Relaxed structures from a DFT study of Ni on Mo's site in free-standing monolayer 2H-MoTe2

They can include metastable forms and reference structures, such as a clean host or a free molecule. Learned potentials proposed many of the starting structures, and made any amorphous part.

A slab (Mo35NiTe72), relaxed in HSE06:
108
Lattice="21.0747 0 0 -10.5374 18.2512 0 0 0 20" pbc="T T F"
Te 7.047 2.026 8.229
Te 10.537 2.033 8.21
Te 14.028 2.026 8.229
Te 3.581 2.057 8.166
Te 17.494 2.057 8.166
Te -1.757 5.035 8.188
Te 1.757 5.035 8.187
Te 5.276 5.095 8.226
Te 8.786 5.082 8.21
Te 12.289 5.082 8.211
Te 15.799 5.095 8.226
Te -3.511 8.108 8.208
Te 0 8.07 8.243
Te 3.51 8.108 8.207
Te 7.029 8.126 8.207
Te 10.537 8.131 8.219
Te 14.045 8.126 8.207
Te -5.262 11.149 8.217
Te -1.751 11.141 8.206
Te 1.75 11.141 8.206
Te 5.262 11.149 8.217
Te 8.778 11.175 8.217
Te 12.296 11.175 8.217
Te -6.989 14.189 8.174
Te -3.504 14.192 8.228
Te 0 14.18 8.209
Te 3.503 14.192 8.228
Te 6.989 14.189 8.174
Te 10.537 14.231 8.228
Te -5.214 17.226 8.177
Te -1.735 17.23 8.203
Te 1.735 17.23 8.203
Te 5.214 17.226 8.178
Te -8.715 17.278 8.339
Te 8.715 17.278 8.339
Te 0 1.782 8.477
Mo 10.537 -0.001 10
Mo 3.703 0.106 10
Mo 17.371 0.105 10
Mo 1.899 3.051 10
Mo 5.28 3.057 10
Mo 8.797 3.055 10
Mo 12.277 3.055 10
Mo 15.794 3.057 10
Mo 19.176 3.05 10
Mo 0 5.995 10
Mo -3.485 6.092 10
Mo 3.485 6.092 10
Mo 7.041 6.108 10
Mo 10.537 6.096 10
Mo 14.033 6.108 10
Mo -1.77 9.122 10
Mo 1.77 9.121 10
Mo 5.269 9.118 10
Mo 8.773 9.148 10
Mo 12.301 9.148 10
Mo 15.805 9.118 10
Mo -7.012 12.194 10
Mo -3.5 12.153 10
Mo 0 12.153 10
Mo 3.499 12.153 10
Mo 7.012 12.194 10
Mo 10.537 12.188 10
Mo -8.69 15.165 10
Mo -5.283 15.216 10
Mo -1.737 15.213 10
Mo 1.737 15.212 10
Mo 5.283 15.216 10
Mo 8.69 15.165 10
Ni 10.537 17.827 9.998
Mo -3.482 18.216 10
Mo 3.482 18.216 10
Te 0 1.782 11.523
Te -8.716 17.279 11.66
Te 8.716 17.279 11.66
Te 7.046 2.026 11.772
Te 10.537 2.033 11.791
Te 14.028 2.026 11.772
Te 3.581 2.057 11.834
Te 17.494 2.057 11.834
Te -1.757 5.035 11.813
Te 1.757 5.035 11.813
Te 5.275 5.095 11.775
Te 8.786 5.082 11.79
Te 12.289 5.082 11.79
Te 15.799 5.095 11.775
Te -3.511 8.108 11.793
Te 0 8.07 11.757
Te 3.51 8.108 11.793
Te 7.029 8.126 11.794
Te 10.537 8.131 11.781
Te 14.045 8.126 11.794
Te -5.262 11.149 11.783
Te -1.751 11.141 11.794
Te 1.75 11.14 11.794
Te 5.262 11.149 11.783
Te 8.778 11.176 11.784
Te 12.296 11.176 11.784
Te -6.99 14.189 11.826
Te -3.504 14.192 11.772
Te 0 14.18 11.791
Te 3.503 14.192 11.772
Te 6.989 14.189 11.826
Te 10.537 14.231 11.772
Te -5.215 17.226 11.823
Te -1.736 17.23 11.798
Te 1.735 17.23 11.798
Te 5.214 17.226 11.823

A slab (Mo35NiTe72, net moment 2 μB), relaxed in HSE06:
108
Lattice="21.0747 0 0 -10.5374 18.2512 0 0 0 20" pbc="T T F"
Te 17.552 2.036 8.131
Te -1.76 5.132 8.121
Te 1.77 5.146 8.114
Te 6.985 14.153 8.13
Te 5.203 17.213 8.118
Te 8.687 17.162 8.149
Te 3.539 1.996 8.24
Te 7.025 2.005 8.223
Te 10.529 2.025 8.182
Te 14.034 2.021 8.164
Te 0.034 2.115 8.19
Te 5.264 5.069 8.205
Te 8.775 5.062 8.196
Te 12.288 5.069 8.183
Te 15.804 5.084 8.168
Te -3.522 8.135 8.178
Te -0.003 8.136 8.188
Te 3.521 8.132 8.183
Te 7.028 8.108 8.184
Te 10.539 8.11 8.193
Te 14.045 8.116 8.182
Te 5.262 11.144 8.179
Te 8.787 11.15 8.199
Te -5.276 11.164 8.204
Te -1.763 11.169 8.183
Te 1.747 11.162 8.177
Te 12.31 11.155 8.212
Te -7.025 14.216 8.212
Te -3.531 14.205 8.238
Te -0.012 14.194 8.185
Te 3.495 14.187 8.18
Te 10.572 14.185 8.199
Te -5.267 17.215 8.2
Te -1.758 17.231 8.197
Te 1.733 17.232 8.174
Te -8.995 17.375 8.595
Ni 20.505 0.293 9.772
Mo 15.803 3.038 9.931
Mo -1.775 3.129 9.903
Mo 8.737 15.081 9.943
Mo 5.274 15.212 9.945
Mo 3.504 18.235 9.95
Mo 6.941 18.217 9.897
Mo 10.54 0.002 9.976
Mo 8.794 3.034 9.986
Mo 12.293 3.034 9.963
Mo 5.285 3.054 10.002
Mo 1.832 3.212 9.955
Mo -3.499 6.096 9.951
Mo -0.001 6.083 9.95
Mo 3.489 6.115 9.973
Mo 7.024 6.094 9.98
Mo 10.536 6.08 9.976
Mo 14.051 6.086 9.963
Mo -1.768 9.145 9.968
Mo 1.764 9.146 9.969
Mo 5.277 9.131 9.974
Mo 8.777 9.119 9.977
Mo 12.299 9.118 9.984
Mo 15.796 9.123 9.978
Mo -7.013 12.18 10.007
Mo -3.509 12.153 9.992
Mo -0.003 12.17 9.976
Mo 3.507 12.161 9.967
Mo 7.006 12.173 9.968
Mo 10.544 12.161 9.992
Mo -5.298 15.22 10.032
Mo -1.738 15.214 9.992
Mo 1.745 15.21 9.967
Mo -3.499 18.206 10.007
Mo 12.328 15.095 10.071
Mo -6.861 18.232 10.088
Te 0.026 1.957 11.556
Te 8.822 17.237 11.582
Te 14.064 2.022 11.733
Te 17.58 2.015 11.684
Te -1.753 5.076 11.749
Te 15.817 5.057 11.729
Te -0.005 8.117 11.736
Te 3.514 14.199 11.738
Te 5.262 17.232 11.744
Te 7.039 2.02 11.773
Te 10.552 2.028 11.767
Te 3.515 2.079 11.791
Te 1.743 5.135 11.804
Te 5.259 5.095 11.764
Te 8.78 5.069 11.765
Te 12.3 5.062 11.752
Te -3.512 8.107 11.753
Te 3.514 8.133 11.762
Te 7.024 8.113 11.77
Te 10.535 8.104 11.765
Te 14.052 8.096 11.768
Te -5.26 11.135 11.78
Te 8.765 11.145 11.759
Te 12.297 11.138 11.777
Te -1.748 11.15 11.774
Te 1.755 11.16 11.764
Te 5.261 11.154 11.761
Te -3.495 14.184 11.773
Te 0.013 14.19 11.771
Te 6.985 14.185 11.773
Te 10.494 14.166 11.803
Te -8.647 17.181 11.838
Te -1.722 17.231 11.786
Te 1.763 17.236 11.755
Te -6.988 14.157 11.868
Te -5.177 17.206 11.886

A slab (Mo35NiTe72, net moment 4 μB), relaxed in HSE06:
108
Lattice="21.0747 0 0 -10.5374 18.2512 0 0 0 20" pbc="T T F"
Te -1.747 5.148 8.14
Te 1.748 5.151 8.137
Te -6.95 14.163 8.138
Te 6.95 14.163 8.138
Te -5.202 17.189 8.137
Te 5.204 17.191 8.14
Te 7.026 2.017 8.218
Te 10.537 2.031 8.203
Te 14.048 2.017 8.219
Te 5.259 5.077 8.218
Te 8.777 5.068 8.221
Te 12.298 5.068 8.221
Te 15.815 5.077 8.219
Te -3.517 8.123 8.217
Te 0 8.137 8.226
Te 3.518 8.124 8.217
Te 7.028 8.111 8.203
Te 10.537 8.118 8.221
Te 14.047 8.111 8.203
Te -5.261 11.143 8.217
Te 5.261 11.144 8.217
Te -1.749 11.157 8.204
Te 1.75 11.157 8.204
Te 8.771 11.16 8.219
Te 12.304 11.16 8.219
Te -3.489 14.182 8.226
Te 0.001 14.188 8.204
Te 3.491 14.183 8.227
Te -1.742 17.236 8.217
Te 1.744 17.236 8.217
Te 3.498 2.021 8.258
Te 17.575 2.021 8.256
Te 10.537 14.214 8.258
Te 0.001 2.016 8.38
Te -8.788 17.244 8.379
Te 8.787 17.242 8.378
Mo 10.538 0.016 10.001
Mo 8.788 3.028 10.001
Mo 12.287 3.029 10.001
Mo 5.291 3.056 10
Mo 15.784 3.055 10.001
Mo -1.789 3.25 9.999
Mo 1.788 3.257 9.999
Mo -3.481 6.093 10.001
Mo 0.001 6.091 10.001
Mo 3.481 6.093 10.001
Mo 7.016 6.097 10.001
Mo 10.537 6.085 10.001
Mo 14.058 6.097 10.001
Mo -1.765 9.147 10.002
Mo 1.765 9.147 10.002
Mo 5.282 9.119 10.002
Mo 8.766 9.129 10.001
Mo 12.309 9.129 10.001
Mo 15.793 9.118 10.001
Mo -3.497 12.149 10.002
Mo 3.498 12.149 10.002
Mo 10.537 12.145 10
Mo -7.001 12.191 10.001
Mo 0 12.168 10.002
Mo 7.001 12.191 10.001
Mo -8.612 15.077 9.999
Mo 8.612 15.076 10
Mo -5.261 15.205 10
Mo -1.732 15.206 10.001
Mo 1.733 15.207 10.002
Mo 5.262 15.205 10.001
Mo -6.821 18.173 9.998
Mo -3.519 18.22 10
Mo 3.519 18.22 10.001
Mo 6.826 18.177 10
Ni 10.534 18.246 9.998
Te 0.002 2.016 11.617
Te -8.788 17.244 11.618
Te 8.788 17.242 11.621
Te 3.498 2.02 11.74
Te 17.576 2.021 11.744
Te 10.538 14.215 11.741
Te 7.025 2.017 11.782
Te 10.537 2.031 11.799
Te 14.049 2.017 11.783
Te 5.259 5.077 11.783
Te 8.777 5.068 11.781
Te 12.297 5.068 11.781
Te 15.815 5.077 11.783
Te -3.518 8.123 11.786
Te 0 8.136 11.777
Te 3.518 8.123 11.786
Te 7.028 8.111 11.799
Te 10.537 8.118 11.781
Te 14.047 8.111 11.799
Te -5.261 11.143 11.786
Te 5.262 11.144 11.786
Te -1.75 11.157 11.8
Te 1.75 11.157 11.8
Te 8.771 11.16 11.783
Te 12.304 11.16 11.783
Te -3.49 14.183 11.776
Te 0 14.188 11.8
Te 3.491 14.184 11.777
Te -1.743 17.237 11.786
Te 1.744 17.237 11.786
Te -1.747 5.147 11.861
Te 1.747 5.15 11.863
Te -6.951 14.164 11.862
Te 6.952 14.164 11.863
Te -5.203 17.19 11.862
Te 5.205 17.191 11.861

A slab (Mo35NiTe72, net moment 4 μB), relaxed in HSE06:
108
Lattice="21.0747 0 0 -10.5374 18.2512 0 0 0 20" pbc="T T F"
Te 17.538 2.039 8.132
Te -1.762 5.134 8.134
Te 1.763 5.169 8.088
Te 6.992 14.159 8.136
Te 5.217 17.22 8.134
Te 7.013 2 8.214
Te 10.525 2.025 8.181
Te 14.03 2.024 8.173
Te 0.014 2.11 8.187
Te 5.258 5.063 8.195
Te 8.768 5.058 8.203
Te 12.283 5.069 8.183
Te 15.799 5.085 8.17
Te -3.522 8.135 8.176
Te -0.004 8.146 8.182
Te 3.523 8.131 8.192
Te 7.027 8.107 8.182
Te 10.537 8.109 8.194
Te 14.044 8.114 8.187
Te 5.268 11.149 8.182
Te -5.269 11.157 8.201
Te -1.756 11.169 8.186
Te 1.754 11.166 8.177
Te 8.789 11.151 8.205
Te 12.311 11.155 8.213
Te -7.007 14.202 8.211
Te -3.519 14.194 8.234
Te -0.005 14.195 8.185
Te 3.502 14.191 8.188
Te 10.576 14.192 8.214
Te -5.239 17.189 8.159
Te -1.756 17.232 8.207
Te 1.738 17.233 8.175
Te 8.697 17.174 8.156
Te 3.497 1.977 8.272
Te -8.943 17.351 8.601
Ni 20.508 0.296 9.798
Mo 15.799 3.045 9.939
Mo -1.798 3.124 9.91
Mo 1.766 3.262 9.943
Mo 0.013 6.101 9.95
Mo 6.948 18.241 9.912
Mo 10.547 0.007 9.979
Mo 8.782 3.019 9.985
Mo 12.281 3.038 9.967
Mo 5.285 3.055 9.994
Mo -3.508 6.105 9.953
Mo 3.486 6.095 9.97
Mo 7.008 6.093 9.979
Mo 10.535 6.08 9.977
Mo 14.045 6.083 9.966
Mo -1.766 9.144 9.969
Mo 5.286 9.133 9.975
Mo 8.774 9.114 9.98
Mo 12.296 9.119 9.985
Mo 15.8 9.122 9.978
Mo 1.758 9.15 9.969
Mo -3.506 12.147 9.993
Mo -7.002 12.169 10.007
Mo 0.006 12.173 9.977
Mo 3.511 12.16 9.97
Mo 7.009 12.178 9.974
Mo 10.549 12.159 9.996
Mo 8.733 15.095 9.952
Mo -5.279 15.217 10.031
Mo -1.734 15.206 9.993
Mo 1.747 15.214 9.971
Mo 5.283 15.213 9.953
Mo -3.519 18.207 10.006
Mo 3.503 18.234 9.956
Mo 12.362 15.08 10.076
Mo -6.805 18.154 10.067
Te 0.018 1.975 11.57
Te 8.819 17.244 11.602
Te 3.469 2.045 11.729
Te 14.055 2.026 11.735
Te 17.566 2.026 11.707
Te -1.753 5.085 11.741
Te 15.813 5.064 11.736
Te -0.005 8.125 11.742
Te 3.517 14.201 11.741
Te 5.264 17.238 11.748
Te 7.022 2.017 11.775
Te 10.543 2.028 11.772
Te 1.739 5.148 11.82
Te 5.251 5.082 11.767
Te 8.771 5.064 11.758
Te 12.294 5.063 11.757
Te -3.511 8.11 11.758
Te 3.515 8.127 11.752
Te 7.022 8.109 11.774
Te 10.533 8.102 11.768
Te 14.05 8.096 11.766
Te -5.253 11.128 11.784
Te 8.769 11.144 11.761
Te 12.302 11.137 11.78
Te -1.742 11.15 11.773
Te 1.76 11.161 11.767
Te 5.265 11.154 11.765
Te -3.486 14.175 11.776
Te 0.017 14.191 11.775
Te 6.991 14.187 11.782
Te 10.502 14.172 11.8
Te -8.63 17.163 11.835
Te -1.725 17.233 11.778
Te 1.763 17.237 11.762
Te -6.967 14.141 11.87
Te -5.165 17.186 11.912

A slab (Mo35NiTe72), relaxed in HSE06:
108
Lattice="21.0747 0 0 -10.5374 18.2512 0 0 0 20" pbc="T T F"
Te -6.963 14.168 8.143
Te 6.961 14.167 8.144
Te 3.526 2.033 8.208
Te 7.031 2.022 8.221
Te 10.537 2.034 8.205
Te 14.042 2.022 8.221
Te 17.547 2.033 8.209
Te -1.756 5.117 8.161
Te 1.754 5.116 8.162
Te 5.265 5.081 8.221
Te 8.781 5.075 8.215
Te 12.293 5.075 8.215
Te 15.809 5.081 8.221
Te -3.514 8.121 8.209
Te 0 8.114 8.231
Te 3.513 8.12 8.209
Te 7.025 8.113 8.204
Te 10.537 8.123 8.218
Te 14.049 8.114 8.205
Te -5.254 11.141 8.21
Te 5.253 11.14 8.21
Te -1.75 11.153 8.204
Te 1.748 11.153 8.204
Te 8.764 11.16 8.223
Te 12.31 11.16 8.224
Te -3.503 14.192 8.231
Te -0.001 14.188 8.204
Te 3.5 14.191 8.231
Te 10.537 14.182 8.231
Te -5.234 17.213 8.162
Te -1.747 17.237 8.213
Te 1.744 17.237 8.213
Te 5.231 17.211 8.162
Te -0.001 2.028 8.366
Te -8.824 17.249 8.402
Te 8.82 17.247 8.4
Mo 3.671 0.005 10
Mo 10.537 0.014 10
Mo 17.402 0.003 10
Ni -0.003 0.07 10
Mo 5.276 3.047 10
Mo 8.789 3.041 10
Mo 12.285 3.042 10
Mo 15.798 3.048 10
Mo 1.843 3.18 10
Mo 19.23 3.181 10
Mo -3.486 6.099 10
Mo -0.001 6.056 10
Mo 3.485 6.098 10
Mo 7.023 6.096 10
Mo 10.537 6.089 10
Mo 14.05 6.096 10
Mo -1.767 9.136 10
Mo 1.766 9.136 10
Mo 5.27 9.116 10
Mo 8.765 9.125 10
Mo 12.308 9.125 10
Mo 15.804 9.117 10
Mo -3.5 12.147 10
Mo 3.499 12.146 10
Mo 10.536 12.148 10
Mo -6.98 12.185 10
Mo -0.001 12.165 10
Mo 6.98 12.184 10
Mo -8.651 15.048 10
Mo 8.649 15.048 10
Mo -5.28 15.224 10
Mo -1.735 15.211 10
Mo 1.732 15.211 10
Mo 5.278 15.223 10
Mo -3.516 18.225 10
Mo 3.513 18.225 10
Te -0.001 2.028 11.634
Te -8.824 17.248 11.597
Te 8.82 17.247 11.6
Te 3.525 2.033 11.792
Te 7.031 2.022 11.779
Te 10.537 2.034 11.795
Te 14.042 2.022 11.779
Te 17.547 2.033 11.79
Te -1.756 5.117 11.839
Te 1.754 5.116 11.838
Te 5.265 5.081 11.779
Te 8.781 5.075 11.785
Te 12.293 5.075 11.785
Te 15.809 5.081 11.779
Te -3.514 8.121 11.791
Te -0.001 8.114 11.769
Te 3.513 8.12 11.791
Te 7.025 8.113 11.796
Te 10.537 8.123 11.782
Te 14.049 8.114 11.795
Te -5.254 11.141 11.79
Te 5.253 11.14 11.79
Te -1.75 11.153 11.796
Te 1.748 11.153 11.796
Te 8.764 11.16 11.777
Te 12.31 11.16 11.776
Te -3.503 14.192 11.769
Te -0.001 14.188 11.796
Te 3.5 14.191 11.769
Te 10.537 14.183 11.769
Te -5.234 17.213 11.838
Te -1.747 17.237 11.787
Te 1.744 17.237 11.788
Te 5.231 17.211 11.838
Te -6.963 14.168 11.857
Te 6.961 14.167 11.856

A slab (Mo35NiTe72, charge -1, net moment 1 μB), relaxed in r2SCAN+rVV10:
108
Lattice="21.2375 0 0 -10.6187 18.3922 0 0 0 20" pbc="T T F"
Te -1.762 5.161 8.149
Te -7.008 14.277 8.129
Te 7.01 14.277 8.128
Te 7.083 2.032 8.218
Te 10.62 2.045 8.204
Te 14.159 2.032 8.218
Te 17.689 2.049 8.206
Te 3.553 2.05 8.204
Te 5.3 5.121 8.222
Te 8.848 5.11 8.209
Te 12.394 5.11 8.21
Te 15.941 5.12 8.222
Te 1.765 5.159 8.151
Te -3.538 8.189 8.201
Te 0.002 8.184 8.228
Te 3.541 8.189 8.2
Te 7.081 8.179 8.2
Te 10.62 8.185 8.216
Te 14.159 8.179 8.2
Te -5.297 11.233 8.211
Te -1.761 11.243 8.195
Te 1.764 11.243 8.195
Te 5.3 11.233 8.211
Te 8.841 11.255 8.214
Te 12.399 11.255 8.214
Te -3.521 14.3 8.221
Te 0.001 14.297 8.199
Te 3.523 14.3 8.22
Te 10.62 14.337 8.248
Te -5.264 17.338 8.161
Te 5.266 17.337 8.159
Te -1.755 17.366 8.201
Te 1.758 17.366 8.202
Te 0.001 1.998 8.402
Te -8.867 17.381 8.388
Te 8.869 17.38 8.388
Mo 3.713 0.007 10
Mo 10.62 0.001 10
Mo 17.525 0.002 10
Mo 5.315 3.068 10
Mo 8.857 3.062 10
Mo 12.384 3.062 10
Mo 15.926 3.068 10
Mo -1.858 3.225 10
Mo 1.865 3.221 10
Mo 0.001 6.113 10
Mo 7.083 6.146 10
Mo 10.62 6.132 10
Mo 14.159 6.146 10
Mo -3.5 6.16 10
Mo 3.503 6.161 10
Mo -1.782 9.218 10
Mo 1.786 9.218 10
Mo 5.313 9.19 10
Mo 8.836 9.206 10
Mo 12.404 9.206 10
Mo 15.927 9.19 10
Mo -3.52 12.247 10
Mo 3.523 12.247 10
Mo -7.049 12.29 10
Mo 0.001 12.259 10
Mo 7.052 12.29 10
Mo 10.62 12.256 10
Mo -8.679 15.191 10
Mo 8.682 15.19 10
Mo -5.315 15.318 10
Mo -1.745 15.329 10
Mo 1.748 15.329 10
Mo 5.317 15.317 10
Mo -3.528 18.352 10
Mo 3.532 18.352 10
Ni 10.62 18.37 10
Te 0.001 1.998 11.597
Te -8.866 17.381 11.612
Te 8.869 17.38 11.612
Te 7.082 2.032 11.782
Te 10.621 2.045 11.797
Te 14.159 2.032 11.782
Te 17.689 2.049 11.794
Te 3.553 2.05 11.796
Te 5.3 5.121 11.778
Te 8.848 5.11 11.791
Te 12.394 5.11 11.791
Te 15.941 5.12 11.779
Te 1.765 5.159 11.849
Te -3.538 8.189 11.799
Te 0.002 8.184 11.773
Te 3.541 8.189 11.8
Te 7.081 8.179 11.8
Te 10.62 8.185 11.785
Te 14.159 8.179 11.801
Te -5.297 11.233 11.79
Te -1.761 11.243 11.805
Te 1.764 11.243 11.805
Te 5.3 11.233 11.79
Te 8.841 11.255 11.787
Te 12.399 11.255 11.787
Te -3.521 14.3 11.78
Te 0.001 14.297 11.802
Te 3.524 14.3 11.78
Te 10.62 14.338 11.752
Te -5.265 17.338 11.839
Te 5.266 17.337 11.841
Te -1.755 17.366 11.799
Te 1.758 17.366 11.799
Te -1.762 5.16 11.851
Te -7.008 14.277 11.872
Te 7.01 14.277 11.872

A slab (Mo35NiTe72, charge -1, net moment 1 μB), relaxed in r2SCAN+rVV10:
108
Lattice="21.2375 0 0 -10.6187 18.3922 0 0 0 20" pbc="T T F"
Te 0.034 2.149 8.043
Te 17.682 2.054 8.022
Te -1.774 5.174 8.018
Te 1.793 5.154 8.042
Te 7.032 14.254 8.035
Te 5.224 17.336 8.019
Te 8.718 17.279 8.003
Te 3.58 1.982 8.147
Te 7.082 2.02 8.148
Te 10.605 2.037 8.115
Te 14.135 2.035 8.076
Te 5.308 5.095 8.14
Te 8.845 5.103 8.121
Te 12.381 5.112 8.105
Te 15.924 5.129 8.081
Te -3.546 8.198 8.094
Te 0.005 8.191 8.106
Te 3.551 8.186 8.102
Te 7.086 8.173 8.114
Te 10.621 8.181 8.124
Te 14.154 8.19 8.11
Te 1.763 11.241 8.098
Te 5.306 11.226 8.108
Te -5.31 11.259 8.131
Te -1.775 11.253 8.11
Te 8.867 11.253 8.132
Te 12.402 11.256 8.138
Te -0.017 14.298 8.114
Te 3.515 14.287 8.097
Te -1.778 17.356 8.122
Te 1.737 17.359 8.092
Te -3.556 14.316 8.16
Te 10.686 14.339 8.162
Te -7.089 14.351 8.184
Te -5.333 17.36 8.185
Te -9.107 17.548 8.566
Ni 20.604 0.312 9.587
Mo -1.777 3.148 9.791
Mo 15.926 3.06 9.838
Mo 6.987 18.352 9.782
Mo 5.319 3.054 9.938
Mo 8.856 3.065 9.92
Mo 12.391 3.06 9.889
Mo 1.882 3.174 9.869
Mo -3.52 6.138 9.868
Mo -0.003 6.113 9.864
Mo 7.086 6.14 9.914
Mo 10.619 6.13 9.909
Mo 14.16 6.135 9.889
Mo 3.514 6.158 9.9
Mo -5.308 9.195 9.906
Mo -1.776 9.206 9.893
Mo 1.784 9.209 9.896
Mo 5.314 9.194 9.906
Mo 8.844 9.199 9.913
Mo 12.393 9.201 9.918
Mo 3.531 12.249 9.895
Mo -7.064 12.263 9.941
Mo -3.527 12.253 9.928
Mo 0.005 12.254 9.906
Mo 7.061 12.275 9.898
Mo 10.633 12.271 9.936
Mo 8.777 15.206 9.856
Mo -1.755 15.324 9.929
Mo 1.76 15.325 9.894
Mo 5.309 15.324 9.86
Mo -3.506 18.36 9.944
Mo 0 18.381 9.908
Mo 3.525 18.372 9.868
Mo 3.635 0.016 10.05
Mo -5.308 15.32 9.989
Mo -8.799 15.278 10.067
Te 0.046 1.885 11.408
Te 8.939 17.397 11.442
Te 17.732 2.02 11.581
Te 7.095 2.037 11.722
Te 10.635 2.04 11.698
Te 14.182 2.036 11.656
Te -1.758 5.086 11.665
Te 1.752 5.135 11.708
Te 5.298 5.126 11.694
Te 8.851 5.111 11.708
Te 12.4 5.102 11.687
Te 15.946 5.088 11.651
Te -3.532 8.158 11.684
Te 0.001 8.16 11.662
Te 3.538 8.184 11.701
Te 7.079 8.178 11.709
Te 10.618 8.174 11.703
Te 14.165 8.163 11.699
Te -5.293 11.221 11.719
Te -1.755 11.225 11.708
Te 1.773 11.236 11.701
Te 5.304 11.24 11.694
Te 8.835 11.246 11.7
Te 12.394 11.236 11.725
Te -3.506 14.286 11.737
Te 0.018 14.293 11.706
Te 3.544 14.308 11.668
Te 7.035 14.308 11.705
Te 10.57 14.311 11.746
Te -1.737 17.359 11.731
Te 1.781 17.366 11.689
Te 5.316 17.367 11.657
Te 3.542 2.09 11.757
Te -7.029 14.26 11.816
Te -5.241 17.355 11.808
Te -8.632 17.263 11.997

A slab (Mo35NiTe72, charge -1, net moment 3 μB), relaxed in r2SCAN+rVV10:
108
Lattice="21.2375 0 0 -10.6187 18.3922 0 0 0 20" pbc="T T F"
Te 17.684 2.054 8.123
Te -1.773 5.157 8.122
Te 1.786 5.17 8.112
Te 6.991 14.246 8.076
Te 5.242 17.339 8.119
Te 3.564 2.003 8.213
Te 7.083 2.022 8.216
Te 10.612 2.044 8.184
Te 14.144 2.04 8.163
Te 0.03 2.132 8.155
Te 5.308 5.108 8.198
Te 8.847 5.108 8.189
Te 12.385 5.117 8.179
Te 15.926 5.125 8.166
Te -3.542 8.189 8.171
Te -0.001 8.19 8.18
Te 3.544 8.188 8.171
Te 7.085 8.179 8.177
Te 10.623 8.193 8.195
Te 14.156 8.188 8.178
Te -5.304 11.245 8.206
Te -1.772 11.247 8.179
Te 1.757 11.24 8.169
Te 5.296 11.226 8.18
Te 8.855 11.262 8.19
Te 12.405 11.271 8.21
Te -7.025 14.314 8.171
Te -3.538 14.31 8.234
Te -0.013 14.298 8.181
Te 3.504 14.291 8.172
Te -5.295 17.344 8.214
Te 8.758 17.301 8.156
Te -1.769 17.364 8.198
Te 1.744 17.365 8.17
Te 10.669 14.369 8.271
Te -9.053 17.498 8.666
Ni 20.643 0.329 9.769
Mo -1.786 3.134 9.904
Mo 15.927 3.066 9.936
Mo 1.857 3.209 9.948
Mo 0.004 6.123 9.949
Mo 8.656 15.201 9.935
Mo 5.297 15.305 9.945
Mo 6.979 18.376 9.899
Mo 10.623 0.001 9.982
Mo 5.32 3.069 9.994
Mo 8.859 3.066 9.988
Mo 12.39 3.066 9.967
Mo -3.524 6.141 9.955
Mo 7.084 6.147 9.978
Mo 10.619 6.136 9.977
Mo 14.159 6.142 9.967
Mo 3.516 6.159 9.969
Mo -1.777 9.206 9.971
Mo 1.778 9.209 9.968
Mo 5.31 9.189 9.973
Mo 8.836 9.213 9.977
Mo 12.405 9.209 9.985
Mo 15.93 9.184 9.98
Mo -3.52 12.245 9.998
Mo -7.047 12.287 10.01
Mo 0 12.255 9.979
Mo 3.519 12.25 9.967
Mo 7.053 12.281 9.967
Mo 10.618 12.258 9.995
Mo -5.312 15.319 10.043
Mo -1.743 15.328 9.999
Mo 1.751 15.325 9.97
Mo -3.519 18.356 10.014
Mo 3.525 18.375 9.952
Mo 3.71 0.007 10.081
Mo -8.651 15.206 10.087
Te 0.046 1.963 11.558
Te 8.898 17.372 11.557
Te 14.173 2.038 11.741
Te 17.715 2.031 11.701
Te 15.939 5.1 11.739
Te 0 8.169 11.744
Te 3.526 14.302 11.748
Te 10.582 14.354 11.74
Te 5.3 17.356 11.745
Te 7.09 2.044 11.783
Te 10.633 2.049 11.774
Te 3.544 2.09 11.8
Te -1.76 5.101 11.751
Te 5.304 5.13 11.762
Te 8.85 5.117 11.772
Te 12.395 5.111 11.761
Te 1.762 5.158 11.796
Te -3.532 8.163 11.766
Te 3.538 8.187 11.77
Te 7.079 8.183 11.775
Te 10.617 8.188 11.764
Te 14.162 8.169 11.777
Te -5.289 11.214 11.786
Te -1.754 11.226 11.785
Te 1.767 11.235 11.774
Te 5.297 11.235 11.758
Te 8.831 11.257 11.77
Te 12.392 11.252 11.783
Te -3.5 14.288 11.793
Te 0.015 14.292 11.784
Te 7 14.283 11.821
Te -1.735 17.366 11.799
Te 1.776 17.368 11.766
Te -6.982 14.238 11.924
Te -8.676 17.282 11.884
Te -5.23 17.343 11.89
